Relaxed structures: NaTaO3/Ca0.5Pb0.5Hf0.25Ge0.75O3 on LaGaO3(001)

Each layer is strained to the substrate's lattice, and an alloy is one ordered cell. In a superlattice, the layers' middles were held while the interfaces relaxed.

Bulk NaTaO3, strained in its (001) plane, started from a⁻a⁻c⁻ tilts (NaTaO3), relaxed in r2SCAN:
{"group": "C2/c", "cell": {"a": 9.503, "b": 5.509, "c": 5.509, "beta": 124.87}, "sites": [["Na", "4e", 0, 0.2518, 0.25], ["O", "4e", 0, 0.3125, 0.75], ["O", "8f", 0.219, 0.0342, 0.2535], ["Ta", "4c", 0.25, 0.25, 0]]}

A superlattice of the two layers (5 Ca, 8 Ge, 3 Hf, 13 Na, 72 O, 6 Pb and 13 Ta atoms), relaxed in r2SCAN:
120
Lattice="5.509 0 0 0 5.509 0 0.0345 0.0157 46.3214" pbc="T T T"
O 4.362 3.862 0.189
O 3.786 1.136 0.37
Pb 5.464 2.732 2.045
O 2.525 2.897 2.023
Ca 2.725 5.392 2.113
O 0.326 5.471 2.05
O 4.03 1.29 3.608
O 4.161 4.119 3.696
Ge 0.006 0.016 3.843
Ge 2.757 2.757 3.881
O 1.384 1.389 4.037
O 1.5 4.228 4.132
O 5.219 0.062 5.644
Ca 2.777 0.121 5.688
O 3.022 2.61 5.722
Pb 0.054 2.803 5.698
O 1.617 4.229 7.428
O 1.369 1.537 7.528
Hf 0.013 0.006 7.664
Ge 2.767 2.76 7.664
O 4.165 3.984 7.801
O 3.917 1.291 7.901
O 2.523 2.925 9.637
Pb 5.478 2.718 9.654
O 0.317 5.45 9.695
Ca 2.76 5.39 9.67
O 4.022 1.27 11.223
O 4.197 4.099 11.343
Ge 0.019 0.009 11.496
Ge 2.773 2.763 11.496
O 1.35 1.427 11.65
O 1.524 4.256 11.77
Ca 2.787 0.136 13.322
O 5.23 0.077 13.298
Pb 0.068 2.808 13.339
O 3.023 2.601 13.356
O 1.627 4.235 15.099
O 1.378 1.546 15.195
Hf 0.021 0.011 15.334
Ge 2.782 2.767 15.32
O 4.177 3.989 15.447
O 3.924 1.294 15.56
Pb 5.505 2.726 17.305
O 2.558 2.925 17.294
Ca 2.772 5.41 17.364
O 0.296 5.469 17.368
O 4.073 1.324 18.921
O 4.188 4.117 19.031
Ge 2.785 2.753 19.139
Ge 0.035 5.51 19.189
O 1.35 1.44 19.276
O 1.463 4.204 19.386
Na 2.821 0.041 20.855
Pb 0.087 2.789 20.875
O 5.287 0.073 21.037
O 2.948 2.675 21.03
O 1.633 4.381 22.767
O 1.199 1.618 22.913
Ta 2.804 2.748 23
Ta 0.065 5.504 23.01
O 3.983 1.221 23.242
O 4.361 3.97 23.215
O 2.473 2.885 24.95
Na 2.799 5.41 24.937
O 0.366 0.03 24.952
Na 0.039 2.659 24.958
O 3.963 1.184 26.629
O 4.384 3.932 26.666
Ta 0.028 0.018 26.903
Ta 2.795 2.78 26.897
O 1.214 1.588 27.126
O 1.616 4.344 27.168
Na 2.77 0.144 28.844
O 3.154 2.688 28.841
Na 0.055 2.889 28.835
O 5.176 5.465 28.842
O 1.218 1.585 30.518
O 1.605 4.339 30.518
Ta 0.034 0.016 30.786
Ta 2.789 2.77 30.786
O 3.973 1.201 31.055
O 4.36 3.956 31.055
O 0.409 0.086 32.728
Na 5.524 2.65 32.728
O 2.415 2.84 32.728
Na 2.808 5.404 32.728
O 3.973 1.201 34.401
O 4.36 3.956 34.401
Ta 0.034 0.016 34.67
Ta 2.789 2.77 34.67
O 1.218 1.585 34.939
O 1.605 4.339 34.939
Na 2.77 0.136 36.612
O 3.163 2.7 36.612
Na 0.054 2.89 36.612
O 5.169 5.455 36.612
O 1.219 1.582 38.27
O 1.6 4.334 38.264
Ta 2.783 2.768 38.541
Ta 0.033 5.521 38.551
O 3.974 1.208 38.821
O 4.349 3.96 38.819
O 0.426 0.078 40.47
Na 5.512 2.64 40.474
O 2.39 2.849 40.479
Na 2.806 5.397 40.473
O 3.972 1.21 42.118
O 4.352 3.949 42.137
Ta 5.534 0.018 42.417
Ta 2.778 2.77 42.397
O 1.218 1.583 42.671
O 1.604 4.334 42.696
Na 2.774 0.135 44.342
Na 5.535 2.914 44.308
O 5.145 5.468 44.308
O 3.148 2.665 44.365
O 1.14 1.756 46.083
O 1.75 4.447 46.177
Hf 5.529 0.053 46.286
Ta 2.784 2.784 46.272
